Relaxed crystal structures

CoGe2 (I4/mcm), relaxed in r2SCAN:
{"group": "I4/mcm", "cell": {"a": 5.712, "c": 5.04}, "sites": [["Co", "4a", 0, 0, 0.25], ["Ge", "8h", 0.1594, 0.6594, 0]]}

CoPb2 (I4/mcm), relaxed in r2SCAN:
{"group": "I4/mcm", "cell": {"a": 6.888, "c": 5.634}, "sites": [["Co", "4a", 0, 0, 0.25], ["Pb", "8h", 0.1662, 0.6662, 0]]}

CoPb2 (I4/mcm), no spin, relaxed in r2SCAN:
{"group": "I4/mcm", "cell": {"a": 6.61, "c": 5.673}, "sites": [["Co", "4a", 0, 0, 0.25], ["Pb", "8h", 0.1687, 0.6687, 0]]}

CoSi2 (I4/mcm), relaxed in r2SCAN:
{"group": "I4/mcm", "cell": {"a": 5.433, "c": 4.807}, "sites": [["Co", "4a", 0, 0, 0.25], ["Si", "8h", 0.1586, 0.6586, 0]]}
